Relaxed structures from a DFT study of the aqueous equilibrium [AsO2(OH)2]⁻ + C4H6O6 ⇌ [As(C4H3O6)(OH)3]⁻ + H2O; ligand, in any protonation state: L-tartrate

They can include metastable forms and fragments. Learned potentials proposed many of the starting structures.

A dissolved species (1 As, 4 C, 8 H and 10 O atoms, charge -1, singlet), relaxed in B3LYP-D4 in a continuum of water:
23
pbc="F F F"
As -0.438 0.288 1.197
O 0.203 2.378 -1.655
C 0.083 1.251 -2.324
O 0.261 1.213 -3.533
C -0.264 -0.03 -1.548
O -1.171 0.186 -0.511
C 1.052 -0.659 -0.944
O 1.16 -0.264 0.388
C 1.022 -2.185 -1.124
O 0.391 -2.907 -0.224
O 1.557 -2.706 -2.092
H -0.699 -0.72 -2.285
H 1.924 -0.304 -1.512
O 0.345 0.26 2.836
O -2.064 0.898 1.743
O -0.927 -1.497 1.475
O 0.132 2.058 0.897
H -0.094 -2.356 0.489
H 0.755 1.125 2.998
H -2.121 0.793 2.706
H -0.693 -1.747 2.384
H 0.127 2.277 -0.64
H -0.542 2.646 1.277

A dissolved species (1 As, 4 C, 6 H and 9 O atoms, charge -1, singlet), relaxed in B3LYP-D4 in a continuum of water:
20
pbc="F F F"
As 1.462 -0.011 1.222
O 1.169 -1.899 0.271
C 0.47 -1.794 -0.802
O 0.085 -2.727 -1.507
C 0.107 -0.34 -1.139
O 0.942 0.543 -0.404
C -1.385 -0.083 -0.856
O -1.833 -0.493 0.418
C -1.712 1.398 -1.101
O -2.375 1.992 -0.12
O -1.412 1.99 -2.12
H 0.297 -0.166 -2.207
H -1.961 -0.646 -1.61
O 2.109 1.597 1.647
O 0.177 -0.284 2.244
O 3.067 -0.675 1.502
H -1.142 -0.373 1.129
H -2.53 1.325 0.586
H 1.388 2.249 1.64
H 3.078 -1.603 1.208

A dissolved species (1 As, 4 C, 6 H and 9 O atoms, charge -1, singlet), relaxed in B3LYP-D4 in a continuum of water:
20
pbc="F F F"
As 0.607 0.026 -1.051
O 1.813 1.177 0.059
C 1.538 1.008 1.326
O 2.04 1.655 2.236
C 0.472 -0.087 1.516
O 0.696 -1.023 0.489
C -0.903 0.553 1.171
O -0.804 0.934 -0.174
C -2.022 -0.471 1.398
O -2.428 -1.175 0.352
O -2.518 -0.643 2.497
H 0.508 -0.546 2.511
H -1.109 1.422 1.815
O 0.694 1.337 -2.282
O -0.699 -0.963 -1.856
O 2.005 -0.914 -1.698
H -1.898 -1.008 -0.471
H 0.118 1.094 -3.026
H -0.323 -1.781 -2.222
H 2.211 -0.594 -2.591

A dissolved species with 12 outer waters (1 As, 4 C, 30 H and 21 O atoms, charge -1, singlet), relaxed in B3LYP-D4 in a continuum of water:
56
pbc="F F F"
As 0.641 -0.607 0.66
O 0.832 -0.163 2.591
C 1.549 0.92 2.74
O 1.927 1.356 3.819
C 1.887 1.547 1.376
O 0.785 1.258 0.551
C 3.051 0.72 0.765
O 2.549 -0.588 0.654
C 3.44 1.297 -0.601
O 2.905 0.735 -1.676
O 4.203 2.239 -0.705
H 2.09 2.622 1.437
H 3.942 0.744 1.411
O 0.679 -2.329 1.166
O 0.729 -0.863 -1.135
O -1.143 -0.405 0.782
H 2.207 0.047 -1.475
H 0.461 -2.903 0.397
H -0.045 -0.441 -1.613
H -1.619 -1.2 0.428
O -1.675 -3.155 2.578
H -0.803 -2.895 2.212
H -2.013 -2.318 2.963
O -2.584 1.837 0.289
H -2.005 1.051 0.444
H -2.132 2.318 -0.427
O -0.361 2.699 -1.494
H 0.295 2.773 -2.227
H 0.132 2.26 -0.765
O 3.673 -2.066 2.717
H 2.996 -2.125 3.406
H 3.23 -1.577 1.987
O -2.363 -0.493 3.287
H -1.907 -0.321 2.432
H -3.29 -0.265 3.122
O 1.519 2.532 -3.547
H 1.03 1.89 -4.114
H 2.125 1.976 -3.024
O -1.377 3.083 2.515
H -1.869 2.698 1.756
H -2.042 3.58 3.012
O -2.535 -2.621 -0.052
H -2.414 -2.958 0.865
H -1.816 -3.047 -0.569
O -3.668 -0.37 -1.395
H -3.389 -1.156 -0.88
H -3.571 0.379 -0.776
O -0.164 -3.473 -1.253
H 0.238 -2.626 -1.546
H 0.208 -4.169 -1.814
O -1.222 0.295 -2.532
H -2.12 0.029 -2.22
H -1.067 1.203 -2.173
O -0.036 0.701 -4.964
H -0.545 0.44 -4.159
H 0.455 -0.094 -5.222

A dissolved species with 12 outer waters (1 As, 4 C, 32 H and 22 O atoms, charge -1, singlet), relaxed in B3LYP-D4 in a continuum of water:
59
pbc="F F F"
As -0.784 -0.783 1.643
O -1.1 1.102 -1.409
C -1.093 -0.075 -1.972
O -1.077 -0.181 -3.197
C -1.101 -1.323 -1.078
O -1.819 -1.13 0.101
C 0.376 -1.721 -0.695
O 0.668 -1.21 0.566
C 0.555 -3.244 -0.75
O 0.148 -3.957 0.273
O 1.065 -3.78 -1.728
H -1.559 -2.124 -1.676
H 1.069 -1.298 -1.432
O 0.352 -0.561 3.041
O -2.306 -0.293 2.522
O -1.026 -2.571 2.092
O -0.574 0.985 1.083
H -0.29 -3.41 1.023
H 0.403 0.383 3.349
H -2.633 -1.048 3.037
H -0.692 -2.759 2.998
H -0.985 1.076 -0.39
H -1.054 1.621 1.656
O -2.046 2.356 3.057
H -2.78 2.962 2.881
H -2.417 1.445 3.045
O -4.23 0.229 -0.135
H -3.373 -0.239 -0.024
H -4.469 0.5 0.763
O 0.181 -1.806 -5.081
H -0.331 -1.296 -4.418
H 0.231 -1.225 -5.856
O 0.72 1.804 -4.19
H 0.477 2.655 -3.751
H -0.01 1.194 -3.963
O 2.473 -2.054 -3.527
H 1.739 -1.937 -4.174
H 2.09 -2.681 -2.879
O 0.075 4.178 -2.924
H 0.58 4.192 -2.069
H -0.857 4.138 -2.663
O 1.583 4.186 -0.653
H 1.738 3.241 -0.38
H 1.154 4.602 0.11
O 2.018 1.601 0.019
H 1.169 1.277 0.384
H 2.147 1.129 -0.839
O 0.53 1.986 3.981
H -0.382 2.298 3.795
H 0.607 1.987 4.947
O 0.06 -2.706 4.698
H -0.626 -2.587 5.371
H 0.234 -1.805 4.344
O 2.564 0.577 -2.496
H 1.941 1.035 -3.109
H 2.56 -0.36 -2.797
O 2.941 -1.561 2.841
H 2.022 -1.212 2.878
H 3.146 -1.802 3.756
